Relaxed structures from a DFT study of Rh(cyclo[CH2CH2CHCHCH2CHCHCH])(EtCp) adsorbed on Rh(211)

They can include metastable forms and reference structures, such as a clean host or a free molecule. Learned potentials proposed many of the starting structures, and made any amorphous part.

A slab (C15H20Rh121), relaxed in rev-vdW-DF2 with the first 60 atoms held:
156
Lattice="13.4753 0 0 -2.6951 13.2031 0 0 0 27.5" pbc="T T F"
Rh 6.738 0 6
Rh -0.27 1.32 6
Rh 6.199 2.641 6
Rh -0.808 3.961 6
Rh 5.66 5.281 6
Rh -1.347 6.601 6
Rh 5.121 7.922 6
Rh -1.887 9.242 6
Rh 4.582 10.562 6
Rh -2.426 11.883 6
Rh 2.156 0.44 6.778
Rh 8.624 1.76 6.778
Rh 1.617 3.081 6.778
Rh 8.085 4.401 6.778
Rh 1.078 5.721 6.778
Rh 7.546 7.042 6.778
Rh 0.539 8.362 6.778
Rh 7.007 9.682 6.778
Rh 0 11.002 6.778
Rh 6.468 12.323 6.778
Rh 11.05 0.88 7.556
Rh 4.043 2.2 7.556
Rh 10.511 3.521 7.556
Rh 3.504 4.841 7.556
Rh 9.972 6.161 7.556
Rh 2.965 7.482 7.556
Rh 9.433 8.802 7.556
Rh 2.426 10.122 7.556
Rh 8.894 11.443 7.556
Rh 1.887 12.763 7.556
Rh 0 0 8.334
Rh 6.468 1.32 8.334
Rh -0.539 2.641 8.334
Rh 5.929 3.961 8.334
Rh -1.078 5.281 8.334
Rh 5.39 6.601 8.334
Rh -1.617 7.922 8.334
Rh 4.851 9.242 8.334
Rh -2.156 10.562 8.334
Rh 4.312 11.883 8.334
Rh 8.894 0.44 9.112
Rh 1.887 1.76 9.112
Rh 8.355 3.081 9.112
Rh 1.347 4.401 9.112
Rh 7.816 5.721 9.112
Rh 0.808 7.042 9.112
Rh 7.277 8.362 9.112
Rh 0.27 9.682 9.112
Rh 6.738 11.002 9.112
Rh -0.269 12.323 9.112
Rh 4.312 0.88 9.89
Rh 10.78 2.2 9.89
Rh 3.773 3.521 9.89
Rh 10.241 4.841 9.89
Rh 3.234 6.161 9.89
Rh 9.702 7.482 9.89
Rh 2.695 8.802 9.89
Rh 9.163 10.122 9.89
Rh 2.156 11.443 9.89
Rh 8.624 12.763 9.89
Rh 12.65 3.969 10.637
Rh 11.57 9.234 10.646
Rh 11.031 11.871 10.637
Rh 13.184 1.321 10.665
Rh 6.185 2.638 10.653
Rh 5.648 5.278 10.652
Rh 12.111 6.596 10.657
Rh 5.1 7.915 10.656
Rh 4.561 10.558 10.655
Rh 4.021 13.2 10.655
Rh 2.13 0.448 11.4
Rh 8.602 1.747 11.4
Rh 8.066 4.386 11.4
Rh 1.06 5.694 11.438
Rh 7.526 7.035 11.392
Rh 0.511 8.344 11.397
Rh 6.973 9.678 11.399
Rh -0.03 10.999 11.391
Rh 6.443 12.321 11.399
Rh 1.577 3.096 11.453
Rh 11.049 0.871 12.222
Rh 4.016 2.213 12.198
Rh 10.515 3.506 12.183
Rh 3.505 4.84 12.183
Rh 9.976 6.15 12.185
Rh 2.967 7.458 12.192
Rh 9.426 8.812 12.189
Rh 2.425 10.114 12.174
Rh 8.887 11.447 12.183
Rh 1.884 12.773 12.178
Rh 6.455 1.333 13.04
Rh 12.925 2.683 13.021
Rh 5.925 3.968 13.024
Rh -1.079 5.279 13.011
Rh 5.406 6.593 13.031
Rh 11.847 7.934 13.031
Rh 4.841 9.225 13.032
Rh -2.152 10.569 13.017
Rh 4.317 11.882 13.043
Rh -2.68 13.18 12.986
Rh 8.858 0.439 13.695
Rh 8.348 3.07 13.693
Rh 7.805 5.71 13.695
Rh 0.779 7.077 13.679
Rh 7.259 8.35 13.693
Rh 0.246 9.689 13.691
Rh 6.72 10.989 13.683
Rh -0.277 12.31 13.699
Rh 1.839 1.721 13.753
Rh 1.312 4.412 13.98
Rh 4.258 0.835 14.415
Rh 3.779 3.502 14.441
Rh 10.181 4.826 14.42
Rh 9.641 7.455 14.411
Rh 2.628 8.835 14.406
Rh 9.126 10.068 14.415
Rh 2.104 11.43 14.41
Rh 10.722 2.182 14.529
Rh 3.225 6.21 14.451
Rh 8.579 12.704 14.513
Rh 13.089 1.291 15.277
H -1.002 5.078 16.047
C 1.56 3.82 16.129
C 1.146 5.193 16.123
H -0.365 6.718 16.053
H -2.064 12.247 16.168
H 0.897 2.979 16.354
C 3.01 3.736 16.372
C 2.363 6.005 16.365
H 9.454 10.985 16.425
C 9.319 12.098 16.439
C 3.487 5.11 16.489
C -0.217 5.713 16.496
C 7.957 12.505 16.579
C 10.588 12.851 16.584
H 9.006 0.629 16.717
C 10.745 1.882 16.651
H 7.255 11.668 16.672
H 10.105 2.78 16.774
H 2.307 6.986 16.844
H 3.445 2.913 16.95
H 4.454 5.38 16.911
H 12.424 3.124 17.009
C 10.05 0.602 17.071
C 12.137 2.066 17.056
H 1.205 0.674 17.828
C 0.189 0.254 17.927
C -0.398 5.795 18.019
H 9.982 0.562 18.182
C 12.674 1.355 18.305
H 12.071 6.166 18.262
H -0.273 4.807 18.489
H 0.335 6.478 18.474
H -2.444 12.675 18.709
H 11.84 0.928 18.883
H -0.319 2.096 18.965

A slab (C15H20Rh121), relaxed in rev-vdW-DF2 with the first 60 atoms held:
156
Lattice="13.4753 0 0 -2.6951 13.2031 0 0 0 27.5" pbc="T T F"
Rh 6.738 0 6
Rh -0.27 1.32 6
Rh 6.199 2.641 6
Rh -0.808 3.961 6
Rh 5.66 5.281 6
Rh -1.347 6.601 6
Rh 5.121 7.922 6
Rh -1.887 9.242 6
Rh 4.582 10.562 6
Rh -2.426 11.883 6
Rh 2.156 0.44 6.778
Rh 8.624 1.76 6.778
Rh 1.617 3.081 6.778
Rh 8.085 4.401 6.778
Rh 1.078 5.721 6.778
Rh 7.546 7.042 6.778
Rh 0.539 8.362 6.778
Rh 7.007 9.682 6.778
Rh 0 11.002 6.778
Rh 6.468 12.323 6.778
Rh 11.05 0.88 7.556
Rh 4.043 2.2 7.556
Rh 10.511 3.521 7.556
Rh 3.504 4.841 7.556
Rh 9.972 6.161 7.556
Rh 2.965 7.482 7.556
Rh 9.433 8.802 7.556
Rh 2.426 10.122 7.556
Rh 8.894 11.443 7.556
Rh 1.887 12.763 7.556
Rh 0 0 8.334
Rh 6.468 1.32 8.334
Rh -0.539 2.641 8.334
Rh 5.929 3.961 8.334
Rh -1.078 5.281 8.334
Rh 5.39 6.601 8.334
Rh -1.617 7.922 8.334
Rh 4.851 9.242 8.334
Rh -2.156 10.562 8.334
Rh 4.312 11.883 8.334
Rh 8.894 0.44 9.112
Rh 1.887 1.76 9.112
Rh 8.355 3.081 9.112
Rh 1.347 4.401 9.112
Rh 7.816 5.721 9.112
Rh 0.808 7.042 9.112
Rh 7.277 8.362 9.112
Rh 0.27 9.682 9.112
Rh 6.738 11.002 9.112
Rh -0.269 12.323 9.112
Rh 4.312 0.88 9.89
Rh 10.78 2.2 9.89
Rh 3.773 3.521 9.89
Rh 10.241 4.841 9.89
Rh 3.234 6.161 9.89
Rh 9.702 7.482 9.89
Rh 2.695 8.802 9.89
Rh 9.163 10.122 9.89
Rh 2.156 11.443 9.89
Rh 8.624 12.763 9.89
Rh 13.188 1.319 10.647
Rh 12.656 3.963 10.645
Rh 5.642 5.278 10.65
Rh 12.123 6.6 10.643
Rh 11.572 9.238 10.649
Rh 6.713 0 10.661
Rh 6.178 2.644 10.658
Rh 5.101 7.917 10.652
Rh 4.561 10.559 10.652
Rh 11.033 11.879 10.654
Rh 2.134 0.431 11.395
Rh 8.593 1.771 11.42
Rh 1.595 3.066 11.393
Rh 1.062 5.714 11.391
Rh 7.519 7.015 11.432
Rh 0.512 8.361 11.397
Rh 6.975 9.668 11.392
Rh -0.028 11.01 11.417
Rh 6.44 12.325 11.392
Rh 8.053 4.402 11.46
Rh 11.05 0.885 12.168
Rh 4.038 2.163 12.206
Rh 10.488 3.51 12.171
Rh 3.501 4.834 12.181
Rh 9.966 6.161 12.169
Rh 2.961 7.496 12.182
Rh 9.43 8.792 12.171
Rh 2.418 10.139 12.206
Rh 8.888 11.44 12.166
Rh 1.884 12.771 12.219
Rh 13.467 0.007 13.029
Rh 6.481 1.297 12.98
Rh 12.916 2.663 13.024
Rh 5.921 3.996 13.023
Rh 12.387 5.289 13.005
Rh 5.384 6.608 12.99
Rh 11.847 7.909 13.029
Rh 4.847 9.254 13.039
Rh 11.309 10.548 13.034
Rh 4.328 11.897 13.006
Rh 8.906 0.429 13.709
Rh 1.839 1.786 13.657
Rh 1.327 4.4 13.689
Rh 0.787 7.024 13.691
Rh 7.252 8.389 13.691
Rh 0.246 9.656 13.693
Rh 6.722 11.002 13.692
Rh -0.308 12.283 13.702
Rh 7.758 5.755 13.935
Rh 8.348 3.065 13.963
Rh 10.779 2.142 14.406
Rh 3.697 3.52 14.425
Rh 10.261 4.837 14.401
Rh 3.167 6.144 14.421
Rh 9.667 7.545 14.419
Rh 2.626 8.758 14.409
Rh 9.108 10.132 14.407
Rh 8.583 12.735 14.406
Rh 2.186 11.41 14.47
Rh 4.052 0.793 14.827
Rh 5.994 2.582 15.112
H -1.018 12.598 15.698
H 4.945 5.952 15.875
C 7.021 5.412 16.009
C 8.386 5.878 16.084
H 6.048 7.313 16.14
H 1.838 1.666 16.207
C 8.464 3.522 16.154
C 9.305 4.739 16.226
C -0.048 12.882 16.172
H 6.48 1.023 16.278
C 7.042 3.937 16.264
H 4.015 11.936 16.251
C 2.976 12.29 16.301
C 5.86 6.266 16.438
C 5.466 0.548 16.451
C 2.716 1.068 16.495
H 8.63 6.886 16.456
C 1.964 11.336 16.605
H 8.804 2.614 16.661
H -0.093 10.86 16.84
H 10.164 4.789 16.912
H 2.282 10.354 16.971
C 0.555 11.74 16.981
H 6.499 3.629 17.186
H 3.575 2.723 17.498
C 3.484 1.635 17.661
C 4.875 1.006 17.802
C 5.567 6.187 17.941
H 0.505 11.99 18.061
H 5.261 5.174 18.243
H 4.748 6.873 18.201
H 5.562 1.73 18.27
H 4.839 0.143 18.484
H 6.451 6.468 18.534
H 2.899 1.508 18.593

A slab (C15H20Rh121), relaxed in rev-vdW-DF2 with the first 60 atoms held:
156
Lattice="13.4753 0 0 -2.6951 13.2031 0 0 0 27.5" pbc="T T F"
Rh 6.738 0 6
Rh -0.27 1.32 6
Rh 6.199 2.641 6
Rh -0.808 3.961 6
Rh 5.66 5.281 6
Rh -1.347 6.601 6
Rh 5.121 7.922 6
Rh -1.887 9.242 6
Rh 4.582 10.562 6
Rh -2.426 11.883 6
Rh 2.156 0.44 6.778
Rh 8.624 1.76 6.778
Rh 1.617 3.081 6.778
Rh 8.085 4.401 6.778
Rh 1.078 5.721 6.778
Rh 7.546 7.042 6.778
Rh 0.539 8.362 6.778
Rh 7.007 9.682 6.778
Rh 0 11.002 6.778
Rh 6.468 12.323 6.778
Rh 11.05 0.88 7.556
Rh 4.043 2.2 7.556
Rh 10.511 3.521 7.556
Rh 3.504 4.841 7.556
Rh 9.972 6.161 7.556
Rh 2.965 7.482 7.556
Rh 9.433 8.802 7.556
Rh 2.426 10.122 7.556
Rh 8.894 11.443 7.556
Rh 1.887 12.763 7.556
Rh 0 0 8.334
Rh 6.468 1.32 8.334
Rh -0.539 2.641 8.334
Rh 5.929 3.961 8.334
Rh -1.078 5.281 8.334
Rh 5.39 6.601 8.334
Rh -1.617 7.922 8.334
Rh 4.851 9.242 8.334
Rh -2.156 10.562 8.334
Rh 4.312 11.883 8.334
Rh 8.894 0.44 9.112
Rh 1.887 1.76 9.112
Rh 8.355 3.081 9.112
Rh 1.347 4.401 9.112
Rh 7.816 5.721 9.112
Rh 0.808 7.042 9.112
Rh 7.277 8.362 9.112
Rh 0.27 9.682 9.112
Rh 6.738 11.002 9.112
Rh -0.269 12.323 9.112
Rh 4.312 0.88 9.89
Rh 10.78 2.2 9.89
Rh 3.773 3.521 9.89
Rh 10.241 4.841 9.89
Rh 3.234 6.161 9.89
Rh 9.702 7.482 9.89
Rh 2.695 8.802 9.89
Rh 9.163 10.122 9.89
Rh 2.156 11.443 9.89
Rh 8.624 12.763 9.89
Rh 6.717 -0.001 10.643
Rh 13.189 1.313 10.647
Rh 6.175 2.64 10.641
Rh 12.65 3.958 10.648
Rh 11.04 11.875 10.647
Rh 5.635 5.286 10.665
Rh 12.109 6.601 10.653
Rh 5.099 7.91 10.662
Rh 11.577 9.241 10.652
Rh 4.557 10.552 10.662
Rh 2.124 0.424 11.394
Rh 8.593 1.751 11.385
Rh 1.587 3.069 11.392
Rh 8.049 4.4 11.386
Rh 1.049 5.719 11.399
Rh 7.501 7.045 11.417
Rh 0.516 8.361 11.407
Rh 6.968 9.669 11.415
Rh -0.022 10.987 11.405
Rh 6.438 12.304 11.395
Rh 11.049 0.875 12.166
Rh 4.043 2.173 12.187
Rh 10.511 3.522 12.169
Rh 3.507 4.825 12.172
Rh 9.963 6.166 12.173
Rh 2.967 7.506 12.197
Rh 9.404 8.8 12.181
Rh 2.422 10.131 12.232
Rh 8.89 11.428 12.175
Rh 1.877 12.757 12.177
Rh 6.472 1.322 13.003
Rh 12.921 2.632 13.023
Rh 5.931 3.939 13.013
Rh 12.387 5.276 13.023
Rh 11.849 7.931 13.036
Rh -2.156 10.559 13.039
Rh 4.324 11.905 13.011
Rh 10.767 13.2 13.031
Rh 4.851 9.266 13.052
Rh 5.406 6.588 13.2
Rh 8.903 0.459 13.676
Rh 1.844 1.746 13.685
Rh 8.351 3.075 13.689
Rh 1.303 4.377 13.687
Rh 7.842 5.69 13.686
Rh 0.761 7.045 13.701
Rh 0.264 9.663 13.716
Rh 6.718 11.005 13.745
Rh -0.305 12.313 13.683
Rh 7.233 8.392 13.83
Rh 4.234 0.892 14.444
Rh 10.737 2.194 14.41
Rh 3.688 3.474 14.392
Rh 10.207 4.818 14.412
Rh 3.11 6.099 14.378
Rh 9.678 7.46 14.413
Rh 9.132 10.138 14.426
Rh 8.578 12.764 14.406
Rh 2.755 8.724 14.541
Rh 2.123 11.468 14.478
C 5.844 6.619 15.352
Rh 4.481 10.608 15.416
H 5.467 13.149 15.471
H 6.493 5.748 15.572
C 6.397 7.956 15.758
C 4.454 6.506 15.862
H 6.49 1.26 16.187
C 4.016 7.866 16.209
C 4.835 12.616 16.216
H 8.341 7.187 16.336
C 5.208 8.746 16.283
C 2.268 12.955 16.286
H 8.522 9.776 16.449
H 4.132 0.474 16.514
H 4.215 5.673 16.548
C 6.349 0.264 16.64
C 1.946 11.583 16.564
C 7.546 7.837 16.773
H 0.893 11.33 16.758
H 6.625 11.602 16.788
H 3.264 7.944 17
C 5.557 11.707 17.01
H 2.533 9.652 17.091
C 2.979 10.65 17.056
H 5.389 9.137 17.291
C 8.171 9.125 17.288
H 7.161 7.262 17.643
H 6.385 0.42 17.738
H 9.044 8.914 17.922
H 7.465 9.734 17.869
C 3.607 10.993 18.431
C 5.108 11.319 18.391
H 5.696 10.457 18.744
H 3.048 11.837 18.865
H 3.436 10.143 19.11
H 5.353 12.139 19.093

A slab (C15H20Rh121), relaxed in rev-vdW-DF2 with the first 60 atoms held:
156
Lattice="13.4753 0 0 -2.6951 13.2031 0 0 0 27.5" pbc="T T F"
Rh 6.738 0 6
Rh -0.27 1.32 6
Rh 6.199 2.641 6
Rh -0.808 3.961 6
Rh 5.66 5.281 6
Rh -1.347 6.601 6
Rh 5.121 7.922 6
Rh -1.887 9.242 6
Rh 4.582 10.562 6
Rh -2.426 11.883 6
Rh 2.156 0.44 6.778
Rh 8.624 1.76 6.778
Rh 1.617 3.081 6.778
Rh 8.085 4.401 6.778
Rh 1.078 5.721 6.778
Rh 7.546 7.042 6.778
Rh 0.539 8.362 6.778
Rh 7.007 9.682 6.778
Rh 0 11.002 6.778
Rh 6.468 12.323 6.778
Rh 11.05 0.88 7.556
Rh 4.043 2.2 7.556
Rh 10.511 3.521 7.556
Rh 3.504 4.841 7.556
Rh 9.972 6.161 7.556
Rh 2.965 7.482 7.556
Rh 9.433 8.802 7.556
Rh 2.426 10.122 7.556
Rh 8.894 11.443 7.556
Rh 1.887 12.763 7.556
Rh 0 0 8.334
Rh 6.468 1.32 8.334
Rh -0.539 2.641 8.334
Rh 5.929 3.961 8.334
Rh -1.078 5.281 8.334
Rh 5.39 6.601 8.334
Rh -1.617 7.922 8.334
Rh 4.851 9.242 8.334
Rh -2.156 10.562 8.334
Rh 4.312 11.883 8.334
Rh 8.894 0.44 9.112
Rh 1.887 1.76 9.112
Rh 8.355 3.081 9.112
Rh 1.347 4.401 9.112
Rh 7.816 5.721 9.112
Rh 0.808 7.042 9.112
Rh 7.277 8.362 9.112
Rh 0.27 9.682 9.112
Rh 6.738 11.002 9.112
Rh -0.269 12.323 9.112
Rh 4.312 0.88 9.89
Rh 10.78 2.2 9.89
Rh 3.773 3.521 9.89
Rh 10.241 4.841 9.89
Rh 3.234 6.161 9.89
Rh 9.702 7.482 9.89
Rh 2.695 8.802 9.89
Rh 9.163 10.122 9.89
Rh 2.156 11.443 9.89
Rh 8.624 12.763 9.89
Rh 13.196 1.321 10.649
Rh 12.659 3.955 10.646
Rh 12.113 6.598 10.648
Rh 5.098 7.913 10.642
Rh 11.574 9.24 10.649
Rh 4.559 10.55 10.639
Rh 6.71 0.003 10.653
Rh 6.174 2.65 10.655
Rh 5.638 5.266 10.671
Rh 11.032 11.883 10.653
Rh 2.137 0.428 11.4
Rh 8.58 1.757 11.417
Rh 1.595 3.073 11.403
Rh 8.04 4.386 11.424
Rh 1.05 5.717 11.396
Rh 7.514 7.029 11.385
Rh 0.512 8.362 11.395
Rh 6.976 9.68 11.383
Rh -0.024 11.001 11.401
Rh 6.429 12.325 11.398
Rh 11.035 0.879 12.171
Rh 4.057 2.183 12.192
Rh 10.487 3.511 12.177
Rh 3.509 4.856 12.189
Rh 9.967 6.156 12.169
Rh 2.954 7.506 12.201
Rh 9.434 8.806 12.163
Rh 2.417 10.124 12.204
Rh 8.891 11.444 12.169
Rh 1.883 12.758 12.211
Rh 6.472 1.296 13.043
Rh 12.913 2.639 13.032
Rh 12.379 5.279 13.021
Rh 5.387 6.627 12.996
Rh 11.853 7.916 13.029
Rh 4.853 9.245 13
Rh -2.157 10.568 13.029
Rh 4.321 11.85 12.982
Rh 10.775 13.202 13.039
Rh 5.919 3.996 13.286
Rh 1.839 1.729 13.698
Rh 1.29 4.4 13.695
Rh 7.84 5.761 13.7
Rh 0.771 7.029 13.686
Rh 7.283 8.379 13.678
Rh 0.227 9.684 13.674
Rh 6.748 10.996 13.69
Rh -0.281 12.332 13.708
Rh 8.898 0.419 13.76
Rh 8.318 3.046 13.812
Rh 10.744 2.184 14.417
Rh 3.607 3.478 14.404
Rh 10.226 4.838 14.411
Rh 3.146 6.151 14.405
Rh 9.676 7.494 14.408
Rh 9.124 10.114 14.41
Rh 8.588 12.743 14.412
Rh 4.31 0.927 14.54
Rh 2.626 8.764 14.501
Rh 2.097 11.418 14.51
H 4.839 10.047 15.306
Rh 4.025 13.096 15.276
C 6.144 4.032 15.531
H 7.258 5.936 15.633
C 7.252 3.043 15.661
H 5.501 6.066 15.853
C 4.892 3.37 15.994
C 6.366 5.422 16.098
C 6.669 1.782 16.216
H 8.137 3.399 16.215
C 5.197 1.954 16.274
H 0.849 8.851 16.42
C 1.791 9.418 16.436
C 5.055 10.216 16.387
H 6.137 10.018 16.479
C 1.623 10.871 16.5
H 0.548 11.111 16.52
H 4.255 3.913 16.716
C 2.961 8.641 16.652
C 4.853 11.661 16.77
H 2.753 7.599 16.931
H 5.795 12.18 16.987
H 4.634 1.452 17.071
H 7.178 1.478 17.142
H 4.964 8.232 17.166
C 4.307 9.116 17.165
C 3.711 12.275 17.306
C 6.632 5.427 17.61
C 2.345 11.688 17.568
H 1.684 12.536 17.809
H 7.541 4.861 17.86
H 6.768 6.458 17.969
H 3.911 13.114 17.981
H 5.79 4.98 18.162
H 4.203 9.411 18.228
H 2.398 11.089 18.503
